Relaxed structures: amorphous Zr68Al17Hf15 oxide

A learned potential made each cell by melting and quenching, and DFT then relaxed it at 0 K.

A cell of the glass, with its volume free (Al6Hf5O65Zr23), relaxed in r2SCAN+rVV10:
99
Lattice="10.5008 0 0 0 10.5008 0 0 0 10.5008" pbc="T T T"
O 8.528 3.274 0.091
O 2.005 6.793 0.213
O 6.064 2.835 0.307
O 5.01 8.28 0.267
O 7.462 8.791 0.267
Zr 1.713 4.097 0.428
O 3.131 2.716 0.541
Zr 4.038 6.425 0.62
O 2.672 9.363 0.637
O 0.571 2.363 0.737
O 0.127 10.319 0.761
Zr 2.107 0.884 1.151
Zr 9.319 1.458 1.218
Zr 0.982 8.361 1.216
Hf 7.182 4.146 1.407
Zr 8.351 7.333 1.456
Zr 5.949 9.92 1.494
O 4.45 0.984 1.696
O 3.233 4.888 1.657
O 6.007 5.831 1.765
O 0.789 4.852 2.185
O 7.508 0.62 2.298
O 8.61 5.505 2.292
O 9.747 8.347 2.44
O 8.656 3.021 2.569
O 2.225 2.077 2.846
Al 2.249 5.803 2.847
O 3.817 6.902 2.811
O 6.047 3.362 2.899
O 7.199 8.503 2.895
O 1.52 7.476 3.028
O 4.801 9.271 3.148
O 2.084 10.027 3.102
O 9.986 0.78 3.344
Zr 4.233 2.258 3.358
Al 3.123 8.541 3.487
Zr 9.87 4.451 3.583
Zr 5.304 5.43 3.623
Zr 8.955 9.506 3.896
Zr 7.559 2.008 4.1
O 3.847 4.147 4.093
Al 6.038 8.593 4.289
Hf 1.314 1.016 4.354
O 1.847 5.444 4.507
O 5.657 1.637 4.735
O 6.994 4.987 4.691
O 9.639 6.07 4.784
O 0.804 3.071 4.882
O 5.446 7.024 4.902
O 7.87 0.261 5.071
O 10.449 8.94 5.12
O 3.174 1.768 5.159
O 8.843 3.141 5.185
Zr 0.906 7.043 5.32
O 2.87 8.125 5.252
O 7.747 8.216 5.358
Zr 2.603 3.955 5.817
O 5.462 9.448 5.751
Zr 7.684 6.219 5.99
O 1.138 0.433 6.276
O 4.521 3.512 6.507
Zr 4.756 1.469 6.636
Zr 10.214 3.428 6.734
Zr 4.38 7.77 6.655
O 1.043 5.131 6.791
Al 0.282 9.501 6.867
Zr 7.275 9.643 6.899
O 3.478 5.774 6.979
O 8.993 5.239 7.21
O 0.737 7.731 7.24
O 6.648 1.029 7.406
O 6.105 6.44 7.381
O 9.197 10.135 7.386
O 3.499 0.117 7.475
O 1.642 2.668 7.473
Al 1.884 0.916 7.939
O 9.1 2.749 8.192
Hf 4.908 4.575 8.221
O 5.55 8.885 8.153
O 8.103 8.218 8.295
Zr 1.834 6.235 8.428
O 3.211 7.848 8.444
O 6.9 4.08 8.468
O 0.812 10.029 8.601
O 4.871 2.471 8.673
Zr 7.133 2.153 9.084
Zr 8.886 4.741 9.16
O 3.115 4.87 9.404
Hf 6.512 7.527 9.353
Hf 9.443 9.544 9.407
Zr 3.838 9.602 9.374
O 0.394 4.96 9.457
O 2.784 0.871 9.641
O 5.35 5.901 9.733
O 8.432 0.696 10.012
O 5.469 0.311 10.076
O 7.849 6.059 10.297
Al 4.555 1.898 10.404
O 9.956 7.82 10.457

A cell of the glass, with its volume free (Al6Hf5O65Zr23), relaxed in r2SCAN+rVV10:
99
Lattice="10.4814 0 0 0 10.4814 0 0 0 10.4814" pbc="T T T"
Zr 5.784 3.471 0.059
Zr 9.333 9.194 0.34
O 3.363 7.155 0.595
Zr 2.27 8.943 0.563
O 6.12 7.183 0.678
Zr 7.809 6.216 0.808
O 3.717 4.481 0.903
O 0.527 7.872 0.961
O 4.541 9.683 0.96
Al 2.944 2.851 1.203
Zr 10.469 4.105 1.187
Hf 7.965 1.449 1.324
O 1.247 2.441 1.406
O 6.053 2.107 1.611
O 6.693 4.668 1.647
O 9.463 0.115 2.079
O 8.658 8.047 2.065
O 2.277 10.251 2.087
O 9.005 2.908 2.172
O 1.172 5.323 2.232
Zr 4.863 0.513 2.423
O 9.145 5.507 2.37
Zr 3.418 5.984 2.439
O 6.903 0.021 2.612
O 3.598 2.173 2.678
Zr 0.785 0.82 2.949
Zr 0.106 7.092 2.988
O 2.256 7.529 3.052
Zr 7.68 4.176 3.42
O 4.93 6.59 3.47
Zr 8.233 9.354 3.645
O 0.455 9.134 3.748
O 3.003 4.494 3.786
O 4.344 9.661 3.851
O 0.428 2.513 4.04
Al 4.059 3.025 4.157
O 5.693 3.798 4.29
Zr 2.499 9.052 4.379
O 7.485 5.884 4.494
O 1.983 0.575 4.633
O 7.833 2.407 4.568
O 5.015 1.424 4.7
O 0.523 6.129 4.821
O 9.215 0.142 4.939
Zr 1.197 4.234 4.853
O 9.133 7.86 4.883
O 6.656 8.769 4.894
O 9.387 4.226 5.119
Zr 5.788 6.794 5.232
Zr 9.533 2.084 5.661
O 2.977 2.999 5.659
Zr 5.301 10.099 5.713
Zr 6.318 2.652 5.922
O 4.234 8.172 5.897
Hf 8.97 6.074 5.991
O 1.648 8.599 6.232
Hf 10.165 9.148 6.217
Al 2.141 1.418 6.324
O 4.931 5.273 6.444
O 6.844 0.734 6.475
O 0.697 3.076 6.557
O 0.547 0.571 6.741
O 3.421 0.109 6.792
O 7.155 6.618 6.958
Al 3.84 4.007 7.081
O 7.173 4.024 7.231
O 4.734 2.475 7.263
O 9.974 7.406 7.27
O 2.399 4.835 7.619
Zr 3.173 8.485 7.624
O 8.781 1.975 7.67
O 9.943 4.979 7.767
Al 6.1 5.462 7.899
O 9.185 9.845 7.913
O 5.537 9.752 8.072
O 2.144 1.953 8.239
Al 1.102 3.75 8.245
Hf 7.399 0.276 8.451
O 4.567 7.139 8.581
Zr 0.073 0.961 8.732
Zr 4.144 1.087 8.688
Hf 8.529 3.797 8.775
O 4.69 4.463 8.847
O 1.895 7.37 8.862
Zr 10.475 6.548 9.045
O 6.076 1.626 9.261
O 3.282 9.646 9.318
O 10.417 2.898 9.38
O 6.98 5.175 9.479
Zr 3.212 5.735 9.568
O 8.884 7.502 9.844
O 1.344 4.888 9.863
Zr 5.412 8.562 10.027
O 0.69 9.974 10.021
O 8.896 0.712 10.086
O 7.215 9.496 10.131
O 9.364 5.116 10.288
O 3.88 2.096 10.432
O 7.776 2.933 10.391

A cell of the glass, with its volume free (Al6Hf5O67Zr24), relaxed in r2SCAN+rVV10:
102
Lattice="10.7115 0 0 0 10.7115 0 0 0 10.7115" pbc="T T T"
O 1.671 1.831 0.024
O 2.806 9.97 0.109
Zr 9.949 7.666 0.205
O 7.925 8.121 0.403
O 7.614 3.437 0.63
Al 3.346 2.309 0.67
O 10.582 3.525 0.887
O 4.962 5.229 0.953
Zr 8.772 1.882 1.085
Zr 6.426 6.783 1.111
O 7.78 0.154 1.208
Zr 4.303 9.305 1.193
O 5.075 2.65 1.295
O 2.633 3.828 1.355
O 2.678 6.672 1.526
O 0.45 9.028 1.464
O 10.63 0.805 1.785
O 10.638 6.66 1.954
Hf 9.641 4.95 2.076
O 6.046 8.469 2.193
O 2.923 1.412 2.268
O 7.78 5.874 2.292
Zr 1.108 2.561 2.399
Zr 3.727 5.13 2.614
O 5.045 10.655 2.649
O 2.906 9.08 2.724
Al 10.427 10.037 2.73
O 9.37 2.869 2.83
Hf 1.5 7.572 2.948
Zr 5.185 1.863 3.079
Zr 7.058 10.01 3.181
O 0.77 4.41 3.298
O 5.419 6.156 3.355
O 8.941 9.506 3.366
O 7.146 1.604 3.503
O 4.231 3.602 3.875
Al 7.238 5.929 4.016
O 2.906 6.427 4.029
O 0.746 9.423 4.078
Zr 2.708 10.587 4.147
O 1.145 1.416 4.159
O 9.03 5.105 4.229
Zr 8.349 3.061 4.595
O 0.305 6.958 4.562
O 4.103 1.22 4.801
O 6.752 4.371 4.809
O 6.836 7.356 5.022
Zr 4.592 7.176 5.079
O 6.652 10.088 5.157
Al 3.68 2.81 5.317
Zr 0.334 5.004 5.285
Al 10.635 8.446 5.345
O 3.359 8.907 5.296
O 10.126 3.136 5.588
O 2.116 3.47 5.678
O 2.032 0.148 6.175
O 9.188 8.864 6.209
Zr 0.874 1.79 6.254
O 7.502 2.506 6.409
O 4.562 5.665 6.453
Zr 7.132 8.851 6.559
O 1.812 5.723 6.651
Zr 6.169 4.238 6.758
O 4.466 3.109 6.857
O 5.111 8.212 6.853
O 0.859 8.434 6.899
O 10.025 5.674 7.072
O 10.016 0.966 7.216
Zr 3.025 9.416 7.339
O 6.974 6.053 7.424
Zr 2.904 4.342 7.621
O 1.598 2.715 8.011
Zr 10.085 9.729 7.976
O 4.293 10.674 8.044
Hf 0.763 6.754 8.063
O 8.083 10.384 8.082
Zr 8.297 1.935 8.199
O 3.13 7.482 8.44
Hf 5.352 6.973 8.496
O 6.973 3.723 8.578
O 9.492 3.674 8.586
O 6.698 8.459 8.733
O 1.245 10.217 8.673
Zr 8.537 5.525 8.758
O 9.593 7.458 8.756
O 4.299 5.114 9.069
O 1.606 5.008 9.225
Al 5.046 0.823 9.338
O 6.787 1.302 9.411
Zr 0.434 3.202 9.663
O 4.24 2.339 9.787
O 9.709 1.577 9.959
O 6.729 5.881 9.951
O 1.126 7.379 10.032
O 9.743 9.671 10.044
Hf 7.459 9.852 10.04
Zr 2.932 6.396 10.29
Zr 5.864 3.81 10.396
O 5.478 10.279 10.544
O 4.695 7.597 10.571
O 9.372 5.666 10.666
Zr 0.97 10.577 10.658

A cell of the glass, with its volume free (Al6Hf5O65Zr23), relaxed in r2SCAN+rVV10:
99
Lattice="10.6473 0 0 0 10.6473 0 0 0 10.6473" pbc="T T T"
Zr 7.967 6.828 0.277
O 9.604 2.574 0.381
O 0.078 4.904 0.814
O 3.011 7.715 0.913
Hf 5.533 4.395 0.957
Zr 6.63 10.285 0.968
O 5.325 8.683 1.094
Zr 1.591 9.364 1.102
Zr 9.606 0.633 1.359
Zr 1.714 6.052 1.433
O 7.576 1.607 1.505
O 1.484 2.793 1.493
O 6.197 6.294 1.596
O 2.807 0.055 1.804
O 3.768 5.069 1.828
O 0.522 7.645 1.754
O 8.434 9.691 1.932
O 8.741 6.714 2.091
Hf 10.274 3.705 2.332
Zr 4.555 7.267 2.439
O 4.635 2.325 2.591
O 6.711 4.018 2.589
O 0.221 10.026 2.592
Zr 2.903 3.311 2.882
O 5.999 0.157 2.985
O 10.166 1.778 3.023
O 1.285 4.759 3.103
Zr 9.675 8.252 3.137
Zr 6.626 2.113 3.328
Zr 3.884 0.256 3.417
Zr 7.39 5.827 3.424
O 2.685 6.923 3.533
O 4.243 8.899 3.571
O 9.08 4.499 3.713
O 2.237 1.786 3.993
O 7.669 8.126 4.027
O 5.516 6.504 4.155
Zr 0.639 0.547 4.385
O 2.217 9.947 4.496
O 7.989 1.261 4.621
O 10.038 6.851 4.613
O 3.435 4.15 4.728
Al 2.917 8.345 4.69
O 9.845 9.55 4.926
Zr 2.018 5.612 5.06
Zr 7.716 9.916 5.062
O 6.124 2.941 5.315
O 4.336 0.927 5.383
O 7.619 5.73 5.431
Al 9.409 5.163 5.465
O 0.517 4.48 5.587
O 5.921 9.385 5.641
O 1.555 7.695 5.729
Zr 6.261 7.305 5.964
Zr 4.152 2.799 6.234
O 4 8.037 6.155
O 0.427 1.092 6.326
O 9.166 3.458 6.294
Zr 7.618 2.299 6.494
Zr 10.199 7.999 6.477
O 8.041 8.439 6.69
Zr 4.464 10.148 6.886
O 7.551 0.373 7.025
O 2.742 5.855 6.959
O 9.666 6.135 7.032
Zr 0.481 2.991 7.064
O 2.471 3.296 7.202
Al 2.569 7.682 7.364
O 2.512 9.661 7.433
O 5.035 4.03 7.631
O 6.501 6.485 7.784
O 4.557 1.369 7.903
O 9.87 9.597 8.032
O 0.895 7.509 8.152
O 5.6 9.353 8.39
O 7.747 2.941 8.501
Hf 7.818 9.62 8.482
O 0.241 4.348 8.64
Al 10.544 6.079 8.582
Zr 0.961 10.459 8.617
Zr 6.637 4.751 8.656
Zr 3.437 5.062 8.683
O 3.608 7.313 8.822
O 0.807 1.798 8.889
Al 4.583 1.805 9.646
O 9.421 6.728 9.711
O 3.252 3.005 9.898
O 5.069 5.369 9.876
O 2.485 9.761 9.918
O 7.937 0.503 9.977
Hf 4.259 8.82 9.988
Hf 1.143 3.344 10.241
O 2.1 5.29 10.182
O 7.382 8.648 10.229
Al 7.835 2.329 10.272
O 5.968 2.781 10.336
O 4.991 0.267 10.471
O 7.469 4.832 10.548
O 0.149 10.361 10.614

A cell of the glass, with its volume free (Al6Hf5O65Zr23), relaxed in r2SCAN+rVV10:
99
Lattice="10.6028 0 0 0 10.6028 0 0 0 10.6028" pbc="T T T"
Zr 8.564 8.425 0.056
O 6.572 9.07 0.186
O 3.37 6.466 0.274
O 7.189 1.548 0.368
O 1.022 5.794 0.435
O 1.732 10.147 0.659
O 4.774 0.683 0.772
Zr 2.842 4.619 0.867
O 7.934 6.714 0.871
O 9.584 4.549 1.145
Zr 1.902 7.833 1.053
Zr 8.394 2.821 1.44
O 6.884 4.339 1.414
O 10.378 7.848 1.395
O 5.577 6.853 1.64
O 3.797 8.643 1.6
Zr 6.556 10.593 1.558
O 10.055 1.709 1.7
O 8.398 9.49 1.928
Zr 10.529 10.321 1.947
O 1.416 4.087 2.248
Zr 3.168 10.56 2.299
Hf 10.567 5.906 2.371
Al 7.03 6.077 2.354
O 4.004 4.412 2.644
O 1.929 6.571 2.785
Al 5.045 8.055 2.848
O 1.459 9.19 2.826
O 1.543 1.086 2.88
O 7.042 1.754 2.967
O 5.571 9.785 3.111
O 4.256 1.498 3.183
O 8.679 6.212 3.237
Zr 5.425 3.165 3.344
Zr 0.575 2.73 3.358
O 8.965 3.157 3.5
O 6.706 7.552 3.771
O 6.554 4.983 3.875
O 9.418 10.563 3.867
Zr 8.606 8.532 3.981
O 4.299 7.123 4.15
O 0.049 4.832 4.246
Zr 2.964 5.537 4.244
O 10.383 7.839 4.287
O 3.344 9.785 4.259
Hf 8.476 1.499 4.749
Zr 8.543 4.787 4.796
Zr 4.899 0.385 4.91
Al 5.827 6.362 4.897
Zr 1.533 8.814 4.937
O 2.379 3.619 4.97
O 5.108 2.605 5.223
O 6.962 0.331 5.3
O 10.525 2.398 5.339
O 4.591 5.273 5.652
O 0.788 10.413 5.653
O 7.845 3.153 5.942
O 1.854 6.159 5.85
O 8.205 8.613 5.97
Al 3.498 2.779 6.144
O 3.451 0.99 6.227
Zr 0.757 4.365 6.34
O 6.94 6.181 6.34
O 9.49 5.354 6.463
O 2.647 8.671 6.74
O 5.304 9.794 6.8
O 8.942 0.852 6.933
Hf 0.415 1.208 6.976
O 0.067 7.807 7.197
Zr 7.265 10.053 7.219
O 1.877 2.696 7.278
Hf 8.877 7.15 7.329
O 4.044 3.661 7.628
Zr 5.266 5.304 7.601
Hf 3.528 10.178 7.786
Zr 8.1 2.665 7.922
O 10.128 3.065 7.919
Zr 1.922 7.118 7.877
O 1.092 5.252 8.183
O 3.873 6.526 8.268
O 1.423 0.122 8.358
O 6.735 1.149 8.366
O 6.568 3.9 8.649
O 8.113 8.664 8.579
Al 2.906 2.924 8.825
O 3.759 1.337 8.896
O 9.116 6.041 9.157
O 6.235 6.421 9.25
O 4.105 9.132 9.342
O 1.403 8.157 9.599
Al 0.913 9.845 9.738
Zr 10.581 4.458 9.765
Zr 5.4 1.932 9.896
O 8.683 3.374 9.897
O 1.702 3.38 10.058
Zr 7.531 5.174 10.167
O 4.206 3.524 10.316
Zr 4.952 7.637 10.307
O 9.912 10.028 10.434

A cell of the glass, with its volume free (Al6Hf5O67Zr24), relaxed in r2SCAN+rVV10:
102
Lattice="10.6951 0 0 0 10.6951 0 0 0 10.6951" pbc="T T T"
O 10.528 7.133 0.031
O 9.311 3.199 0.08
Hf 7.208 3.5 0.253
Zr 9.878 5.245 0.344
O 5.58 6.983 0.287
Al 2.043 0.098 0.405
O 1.274 1.687 0.401
Zr 9.745 9.132 0.52
O 1.262 9.161 0.532
Zr 2.123 3.663 0.725
O 3.502 5.532 0.922
O 5.703 2.417 0.999
Hf 5.177 0.501 1.208
Zr 1.897 7.096 1.179
Zr 9.993 1.672 1.353
O 6.107 4.765 1.452
Zr 6.668 8.585 1.457
O 1.072 5.2 1.606
O 3.191 0.093 1.727
O 7.173 10.669 1.65
Al 4.932 6.21 1.893
O 8.088 2.476 2.108
O 8.644 8.346 2.098
O 3.276 2.931 2.192
O 9.201 4.921 2.257
O 3.375 7.728 2.31
O 10.123 10.474 2.292
O 0.511 2.837 2.566
O 5.246 9.569 2.601
O 0.416 7.368 2.677
Zr 5.26 3.463 2.836
O 6.243 7.098 2.853
O 5.568 1.452 3.379
Al 8.547 3.655 3.448
O 4.443 5.298 3.385
Zr 0.193 5.492 3.512
Zr 3.41 9.469 3.484
Zr 7.59 0.769 3.576
Hf 9.947 8.758 3.765
Zr 2.045 2.498 3.867
O 6.948 4.225 4.007
O 1.361 9.189 4.248
O 1.875 4.468 4.271
O 8.892 2.12 4.402
O 9.009 6.79 4.398
O 2.906 0.766 4.485
Zr 6.996 6.278 4.529
O 8.392 9.85 4.503
O 4.009 3.121 4.793
O 9.649 4.395 4.754
Zr 3.599 5.192 5.241
O 3.351 7.333 5.152
O 4.454 9.67 5.214
O 0.814 6.4 5.258
Zr 4.751 1.171 5.435
O 6.675 0.62 5.467
O 0.686 2.038 5.53
O 6.824 8.103 5.655
Al 9.869 2.969 5.808
O 5.425 5.959 5.801
O 10.134 8.389 5.864
Zr 1.636 8.126 5.954
Al 7.306 9.791 6.111
Hf 9.729 6.255 6.369
Zr 4.929 7.931 6.451
O 7.87 5.359 6.67
O 5.529 2.743 6.861
O 10.589 4.439 7.039
Zr 1.576 1.07 7.071
O 8.668 2.564 7.059
O 0.985 9.74 7.195
O 3.731 0.869 7.287
O 8.575 10.301 7.325
O 3.334 5.442 7.389
Al 9.812 9.046 7.485
O 5.937 9.662 7.467
O 2.331 2.955 7.572
Zr 7.097 3.734 7.556
O 0.83 6.988 7.728
O 3.278 8.612 7.674
O 8.824 7.514 7.813
Zr 1.504 4.835 8.128
O 0.142 1.481 8.299
O 5.534 7.083 8.363
Zr 4.196 2.723 8.458
Zr 8.954 1.148 8.656
Zr 4.494 10.113 8.786
Hf 1.517 8.587 9.036
O 5.689 4.285 9.107
Zr 7.392 7.091 9.133
O 7.356 2.361 9.213
O 10.305 9.245 9.161
O 2.481 10.372 9.435
O 3.179 4.039 9.687
Zr 4.329 5.903 9.653
O 4.503 1.271 9.789
O 0.715 4.5 9.932
O 2.599 7.073 9.855
O 8.05 5.366 9.998
O 7.88 8.53 10.359
O 9.323 0.43 10.546
O 5.351 9.66 10.569
